Relaxed structures: P63/mmc Ta2GaC(0001) on P63/mmc CuS(0001)

13 cells of Ta2GaC(0001) on 9 of CuS(0001), with [52-70] along [11-20]; the film is strained by +0.9% and +0.9% in the plane and −0.8% along its normal. The learned potential PET-MAD placed the film on the substrate, for up to three pairs of terminations. DFT then relaxed up to 6 Å on each side of the interface, with the rest of the substrate held and the rest of the film rigid, and the same atoms of each slab alone.

The interface (26 C, 54 Cu, 26 Ga, 54 S and 52 Ta atoms), relaxed in r2SCAN+rVV10:
212
Lattice="11.2649 0 0 -5.6325 9.7557 0 0 0 40.32" pbc="T T F"
S 1.871 1.079 6.583
S 5.626 1.079 6.583
S 9.381 1.079 6.583
Cu -0.006 2.163 6.569
Cu 3.749 2.163 6.569
Cu 7.504 2.163 6.569
S -0.006 4.331 6.583
S 3.749 4.331 6.583
S 7.504 4.331 6.583
Cu -1.883 5.415 6.569
Cu 1.872 5.415 6.569
Cu 5.627 5.415 6.569
S -1.883 7.583 6.583
S 1.871 7.583 6.583
S 5.627 7.583 6.583
Cu -3.761 8.667 6.569
Cu -0.006 8.667 6.569
Cu 3.749 8.667 6.569
Cu 1.881 1.081 8.859
Cu 5.636 1.081 8.859
Cu 9.391 1.081 8.859
Cu 0.003 4.333 8.859
Cu 3.758 4.333 8.859
Cu 7.513 4.333 8.859
Cu -1.874 7.585 8.859
Cu 1.881 7.585 8.859
Cu 5.636 7.585 8.859
S -1.876 3.248 9.6
S 1.879 3.248 9.6
S 5.634 3.248 9.6
S -3.753 6.5 9.6
S 0.002 6.5 9.6
S 3.756 6.5 9.6
S -5.631 9.752 9.6
S -1.876 9.752 9.6
S 1.879 9.752 9.6
S 0 0 11.697
S 3.755 0 11.697
S 7.51 0 11.697
S -1.878 3.252 11.697
S 1.877 3.252 11.697
S 5.632 3.252 11.697
S -3.755 6.504 11.697
S 0 6.504 11.697
S 3.755 6.504 11.697
Cu 0 2.168 12.392
Cu 3.755 2.168 12.392
Cu 7.51 2.168 12.392
Cu -1.878 5.42 12.392
Cu 1.877 5.42 12.392
Cu 5.632 5.42 12.392
Cu -3.755 8.672 12.392
Cu 0 8.672 12.392
Cu 3.755 8.672 12.392
Cu 1.877 1.084 14.715
Cu 5.632 1.084 14.715
Cu 9.387 1.084 14.715
S 0 2.168 14.715
S 3.755 2.168 14.715
S 7.51 2.168 14.715
Cu 0 4.336 14.715
Cu 3.755 4.336 14.715
Cu 7.51 4.336 14.715
S -1.878 5.42 14.715
S 1.877 5.42 14.715
S 5.632 5.42 14.715
Cu -1.878 7.588 14.715
Cu 1.877 7.588 14.715
Cu 5.632 7.588 14.715
S -3.755 8.672 14.715
S 0 8.672 14.715
S 3.755 8.672 14.715
Cu 1.956 4.991 16.992
Cu 0.366 9.175 16.953
Cu 3.854 1.911 17.108
Cu -0.204 2.131 17.078
Cu 5.59 5.41 17.148
Cu 7.373 2.266 17.155
Cu -2.277 5.405 17.235
Cu -3.603 8.595 17.151
Cu 3.849 8.733 17.219
S 3.672 6.498 17.444
S 1.92 2.841 17.742
S -5.479 9.688 17.716
S 5.469 3.277 17.786
S -0.106 5.655 17.788
S -1.706 9.569 17.796
S 9.249 3.226 17.89
S 7.811 0.258 18.017
S 7.249 6.575 18.024
S 0.64 7.437 18.4
Cu 0.979 1.316 19.283
Cu 2.852 7.024 19.405
Cu 1.827 3.761 19.682
Cu 5.151 4.312 19.712
Cu -1.21 9.05 19.943
Cu 8.733 2.746 20.048
Cu 6.787 6.623 20.249
Cu 7.626 0.267 20.253
Cu 0.84 7.744 20.542
S 7.137 4.207 20.712
S 3.3 5.126 20.686
S -2.032 6.881 20.749
S 4.27 8.286 20.727
S 2.606 0.569 20.832
S 5.657 1.347 20.786
S -0.707 1.574 20.784
S 0.072 4.566 20.826
Ta 2.761 7.066 22.413
Ta 9.303 0.284 22.475
Ta 7.104 2.502 22.525
Ta 1.879 4.101 22.549
Ta -0.29 6.313 22.505
Ta 1 1.076 22.625
Ta 4.028 1.788 22.565
Ta -1.107 3.275 22.551
Ta 4.915 4.819 22.554
Ta 7.924 5.644 22.567
Ta 5.754 7.795 22.596
Ta -2.46 8.527 22.558
Ta 0.611 9.317 22.583
C 4.467 0.074 23.744
C 5.373 3.072 23.729
C 8.401 3.834 23.713
C 7.535 0.781 23.762
C -0.745 1.564 23.822
C 2.28 2.331 23.77
C 0.149 4.577 23.802
C 3.18 5.33 23.757
C 6.2 6.055 23.796
C -1.996 6.809 23.818
C 1.038 7.546 23.756
C 4.041 8.294 23.781
C -4.205 9.067 23.762
Ta 2.735 0.572 24.986
Ta 5.784 1.323 24.981
Ta 8.791 2.071 24.979
Ta 0.568 2.829 25.014
Ta 3.613 3.548 24.972
Ta 6.665 4.293 24.971
Ta -1.595 5.076 25.003
Ta 1.459 5.826 24.994
Ta 4.473 6.557 24.987
Ta -3.766 7.324 25.001
Ta -0.71 8.073 24.982
Ta 2.308 8.806 24.984
Ta 5.333 9.568 25.004
Ga 9.247 0.312 27.127
Ga 1.015 1.063 27.127
Ga 4.048 1.813 27.127
Ga 7.081 2.564 27.127
Ga -1.151 3.314 27.127
Ga 1.882 4.065 27.127
Ga 4.915 4.815 27.127
Ga 7.948 5.566 27.127
Ga -0.285 6.316 27.127
Ga 2.748 7.066 27.127
Ga 5.781 7.817 27.127
Ga -2.451 8.567 27.127
Ga 0.582 9.318 27.127
Ta 2.745 0.563 29.266
Ta 5.778 1.313 29.266
Ta 8.811 2.064 29.266
Ta 0.579 2.814 29.266
Ta 3.612 3.565 29.266
Ta 6.645 4.315 29.266
Ta -1.587 5.066 29.266
Ta 1.446 5.816 29.266
Ta 4.479 6.566 29.266
Ta -3.754 7.317 29.266
Ta -0.721 8.067 29.266
Ta 2.312 8.818 29.266
Ta 5.345 9.568 29.266
C 4.481 0.064 30.509
C 7.514 0.815 30.509
C -0.718 1.565 30.509
C 2.315 2.315 30.509
C 5.348 3.066 30.509
C 8.381 3.816 30.509
C 0.148 4.567 30.509
C 3.181 5.317 30.509
C 6.214 6.067 30.509
C -2.018 6.818 30.509
C 1.015 7.568 30.509
C 4.048 8.319 30.509
C -4.184 9.069 30.509
Ta 9.246 0.314 31.731
Ta 1.014 1.065 31.731
Ta 4.047 1.815 31.731
Ta 7.08 2.565 31.731
Ta -1.152 3.316 31.731
Ta 1.881 4.066 31.731
Ta 4.914 4.817 31.731
Ta 7.946 5.567 31.731
Ta -0.286 6.318 31.731
Ta 2.747 7.068 31.731
Ta 5.78 7.819 31.731
Ta -2.452 8.569 31.731
Ta 0.581 9.319 31.731
Ga 2.755 0.564 33.841
Ga 5.788 1.314 33.841
Ga 8.821 2.065 33.841
Ga 0.589 2.815 33.841
Ga 3.622 3.566 33.841
Ga 6.655 4.316 33.841
Ga -1.577 5.067 33.841
Ga 1.456 5.817 33.841
Ga 4.488 6.567 33.841
Ga -3.744 7.318 33.841
Ga -0.711 8.068 33.841
Ga 2.322 8.819 33.841
Ga 5.355 9.569 33.841

The strained slab of P63/mmc Ta2GaC(0001) alone (26 C, 26 Ga and 52 Ta atoms), relaxed in r2SCAN+rVV10:
104
Lattice="11.2649 0 0 -5.6325 9.7557 0 0 0 25.6" pbc="T T F"
Ta 9.23 0.25 7.205
Ta 0.997 1 7.205
Ta 4.03 1.751 7.205
Ta 7.063 2.501 7.205
Ta -1.169 3.251 7.205
Ta 1.864 4.002 7.205
Ta 4.897 4.752 7.205
Ta 7.93 5.503 7.205
Ta -0.302 6.253 7.205
Ta 2.731 7.004 7.205
Ta 5.763 7.754 7.205
Ta -2.469 8.504 7.205
Ta 0.564 9.255 7.205
C 4.457 0.006 8.358
C 7.49 0.756 8.358
C -0.742 1.507 8.358
C 2.291 2.257 8.358
C 5.324 3.007 8.357
C 8.356 3.758 8.358
C 0.124 4.508 8.358
C 3.157 5.259 8.358
C 6.19 6.009 8.358
C -2.042 6.76 8.358
C 0.991 7.51 8.358
C 4.024 8.261 8.358
C -4.208 9.011 8.358
Ta 2.717 0.511 9.595
Ta 5.75 1.262 9.595
Ta 8.782 2.012 9.595
Ta 0.55 2.762 9.595
Ta 3.583 3.513 9.595
Ta 6.616 4.263 9.595
Ta -1.616 5.014 9.595
Ta 1.417 5.764 9.595
Ta 4.45 6.514 9.595
Ta -3.782 7.265 9.595
Ta -0.749 8.015 9.595
Ta 2.283 8.766 9.595
Ta 5.316 9.516 9.595
Ga 9.229 0.257 11.739
Ga 0.997 1.007 11.739
Ga 4.03 1.758 11.739
Ga 7.063 2.508 11.739
Ga -1.169 3.259 11.739
Ga 1.864 4.009 11.739
Ga 4.897 4.759 11.739
Ga 7.929 5.51 11.739
Ga -0.303 6.26 11.739
Ga 2.73 7.011 11.739
Ga 5.763 7.761 11.739
Ga -2.469 8.512 11.739
Ga 0.564 9.262 11.739
Ta 2.727 0.507 13.878
Ta 5.76 1.258 13.878
Ta 8.793 2.008 13.878
Ta 0.561 2.759 13.878
Ta 3.594 3.509 13.878
Ta 6.627 4.26 13.878
Ta -1.605 5.01 13.878
Ta 1.427 5.76 13.878
Ta 4.46 6.511 13.878
Ta -3.772 7.261 13.878
Ta -0.739 8.012 13.878
Ta 2.294 8.762 13.878
Ta 5.327 9.513 13.878
C 4.463 0.008 15.12
C 7.496 0.759 15.12
C -0.736 1.509 15.12
C 2.297 2.26 15.12
C 5.33 3.01 15.12
C 8.362 3.76 15.12
C 0.13 4.511 15.12
C 3.163 5.261 15.12
C 6.196 6.012 15.12
C -2.036 6.762 15.12
C 0.997 7.513 15.12
C 4.03 8.263 15.12
C -4.202 9.014 15.12
Ta 9.228 0.258 16.343
Ta 0.996 1.009 16.343
Ta 4.029 1.759 16.343
Ta 7.062 2.51 16.343
Ta -1.17 3.26 16.343
Ta 1.863 4.011 16.343
Ta 4.896 4.761 16.343
Ta 7.928 5.511 16.343
Ta -0.304 6.262 16.343
Ta 2.729 7.012 16.343
Ta 5.762 7.763 16.343
Ta -2.47 8.513 16.343
Ta 0.563 9.264 16.343
Ga 2.737 0.508 18.453
Ga 5.77 1.259 18.453
Ga 8.803 2.009 18.453
Ga 0.571 2.76 18.453
Ga 3.604 3.51 18.453
Ga 6.637 4.26 18.453
Ga -1.595 5.011 18.453
Ga 1.437 5.761 18.453
Ga 4.47 6.512 18.453
Ga -3.762 7.262 18.453
Ga -0.729 8.013 18.453
Ga 2.304 8.763 18.453
Ga 5.337 9.514 18.453

The interface (26 C, 54 Cu, 26 Ga, 54 S and 52 Ta atoms), relaxed in r2SCAN+rVV10:
212
Lattice="11.2649 0 0 -5.6325 9.7557 0 0 0 40.32" pbc="T T F"
Cu -0.025 2.156 6.792
Cu 3.73 2.156 6.792
Cu 7.485 2.156 6.792
Cu -1.903 5.407 6.792
Cu 1.852 5.407 6.792
Cu 5.607 5.407 6.792
Cu -3.78 8.659 6.792
Cu -0.025 8.659 6.792
Cu 3.73 8.659 6.792
S 1.853 3.238 6.99
S 5.609 3.238 6.99
S 9.363 3.238 6.99
S -0.024 6.49 6.99
S 3.731 6.49 6.99
S 7.486 6.49 6.99
S -1.901 9.742 6.99
S 1.853 9.742 6.99
S 5.608 9.742 6.99
S 3.732 0.001 9.177
S 7.487 0.001 9.177
S 11.242 0.001 9.177
S 1.854 3.253 9.177
S 5.609 3.253 9.177
S 9.364 3.253 9.177
S -0.023 6.505 9.177
S 3.732 6.505 9.177
S 7.487 6.505 9.177
Cu 1.853 1.084 9.864
Cu 5.608 1.084 9.864
Cu 9.363 1.084 9.864
Cu -0.024 4.336 9.864
Cu 3.731 4.336 9.864
Cu 7.486 4.336 9.864
Cu -1.902 7.588 9.864
Cu 1.853 7.588 9.864
Cu 5.608 7.588 9.864
S 1.877 1.084 12.172
S 5.632 1.084 12.172
S 9.387 1.084 12.172
Cu 0 2.168 12.172
Cu 3.755 2.168 12.172
Cu 7.51 2.168 12.172
S 0 4.336 12.172
S 3.755 4.336 12.172
S 7.51 4.336 12.172
Cu -1.878 5.42 12.172
Cu 1.877 5.42 12.172
Cu 5.632 5.42 12.172
S -1.878 7.588 12.172
S 1.877 7.588 12.172
S 5.632 7.588 12.172
Cu -3.755 8.672 12.172
Cu 0 8.672 12.172
Cu 3.755 8.672 12.172
Cu 1.877 1.084 14.495
Cu 5.632 1.084 14.495
Cu 9.387 1.084 14.495
Cu 0 4.336 14.495
Cu 3.755 4.336 14.495
Cu 7.51 4.336 14.495
Cu -1.878 7.588 14.495
Cu 1.877 7.588 14.495
Cu 5.632 7.588 14.495
S 0 0 15.19
S 3.755 0 15.19
S 7.51 0 15.19
S -1.878 3.252 15.19
S 1.877 3.252 15.19
S 5.632 3.252 15.19
S -3.755 6.504 15.19
S 0 6.504 15.19
S 3.755 6.504 15.19
Cu 4.538 0.904 17.125
S 5.681 2.971 17.308
S 1.809 3.184 17.329
S 7.293 6.365 17.332
S 0.052 6.456 17.34
S 1.934 9.732 17.286
S 5.55 9.719 17.329
S -1.844 3.263 17.36
S 3.791 6.44 17.35
Cu -1.976 5.583 17.668
Cu 1.993 5.361 18.012
Cu -4.045 8.516 17.977
Cu 3.732 8.558 18.017
Cu -0.006 2.042 18.11
Cu 7.681 2.122 18.088
Cu 5.487 5.105 18.12
Cu 0.294 8.546 18.133
Cu 3.739 2.951 18.32
S -1.952 9.056 18.418
Cu -0.148 4.444 18.731
Cu 4.665 0.789 19.885
Cu 2.692 7.057 19.869
Cu 9.457 1.798 19.961
Cu -1.405 7.304 20.017
Cu 6.62 3.944 20.132
Cu 5.906 8.682 20.163
S 7.084 1.724 20.274
S 3.726 9.17 20.282
Cu -3.009 9.294 20.324
S 0.676 8.454 20.438
S 0.632 1.948 20.474
S 3.711 2.758 20.527
S -1.542 4.26 20.547
S 1.531 5.095 20.456
S 4.676 5.718 20.477
S -3.625 6.521 20.591
Ta 1.997 9.743 22.113
Ta 10.647 0.698 22.236
Ta 2.424 1.427 22.21
Ta 5.465 2.208 22.222
Ta 0.233 3.75 22.217
Ta 3.312 4.517 22.209
Ta 1.106 6.77 22.249
Ta 8.422 2.973 22.255
Ta 6.324 5.3 22.339
Ta -1.951 5.985 22.321
Ta 4.183 7.508 22.266
Ta -1 8.977 22.267
Ta -4.058 8.216 22.392
C -1.069 2.468 23.411
C 1.997 3.212 23.403
C 5.025 3.959 23.447
C 2.847 6.273 23.445
C 1.099 0.245 23.479
C 4.17 0.984 23.452
C 7.188 1.693 23.47
C 8.061 4.717 23.5
C -0.16 5.502 23.468
C 5.86 6.992 23.539
C -2.314 7.753 23.526
C 0.721 8.523 23.489
C 3.683 9.244 23.471
Ta 1.573 4.96 24.639
Ta 5.89 0.49 24.685
Ta 8.92 1.234 24.664
Ta 0.682 2.009 24.65
Ta 3.699 2.739 24.652
Ta 6.731 3.473 24.664
Ta -1.452 4.208 24.677
Ta 4.553 5.723 24.693
Ta -3.634 6.472 24.732
Ta -0.587 7.223 24.684
Ta 2.425 7.995 24.677
Ta 5.449 8.759 24.696
Ta -2.766 9.52 24.691
Ga 10.652 0.734 26.825
Ga 2.42 1.485 26.825
Ga 5.453 2.235 26.825
Ga 8.486 2.986 26.825
Ga 0.254 3.736 26.825
Ga 3.287 4.486 26.825
Ga 6.319 5.237 26.825
Ga -1.913 5.987 26.825
Ga 1.12 6.738 26.825
Ga 4.153 7.488 26.825
Ga -4.079 8.239 26.825
Ga -1.046 8.989 26.825
Ga 1.987 9.739 26.825
Ta 5.885 0.487 28.964
Ta 8.918 1.237 28.964
Ta 0.686 1.988 28.964
Ta 3.719 2.738 28.964
Ta 6.752 3.489 28.964
Ta -1.48 4.239 28.964
Ta 1.552 4.989 28.964
Ta 4.585 5.74 28.964
Ta -3.647 6.49 28.964
Ta -0.614 7.241 28.964
Ta 2.419 7.991 28.964
Ta 5.452 8.742 28.964
Ta -2.78 9.492 28.964
C 1.122 0.235 30.206
C 4.154 0.986 30.206
C 7.187 1.736 30.206
C -1.045 2.486 30.206
C 1.988 3.237 30.206
C 5.021 3.987 30.206
C 8.054 4.738 30.206
C -0.178 5.488 30.206
C 2.855 6.239 30.206
C 5.888 6.989 30.206
C -2.345 7.739 30.206
C 0.688 8.49 30.206
C 3.721 9.24 30.206
Ta 10.653 0.736 31.429
Ta 2.421 1.486 31.429
Ta 5.454 2.237 31.429
Ta 8.487 2.987 31.429
Ta 0.255 3.738 31.429
Ta 3.287 4.488 31.429
Ta 6.32 5.239 31.429
Ta -1.912 5.989 31.429
Ta 1.121 6.739 31.429
Ta 4.154 7.49 31.429
Ta -4.078 8.24 31.429
Ta -1.045 8.991 31.429
Ta 1.988 9.741 31.429
Ga 5.891 0.479 33.539
Ga 8.924 1.229 33.539
Ga 0.692 1.98 33.539
Ga 3.724 2.73 33.539
Ga 6.757 3.481 33.539
Ga -1.475 4.231 33.539
Ga 1.558 4.981 33.539
Ga 4.591 5.732 33.539
Ga -3.641 6.482 33.539
Ga -0.608 7.233 33.539
Ga 2.425 7.983 33.539
Ga 5.457 8.734 33.539
Ga -2.775 9.484 33.539
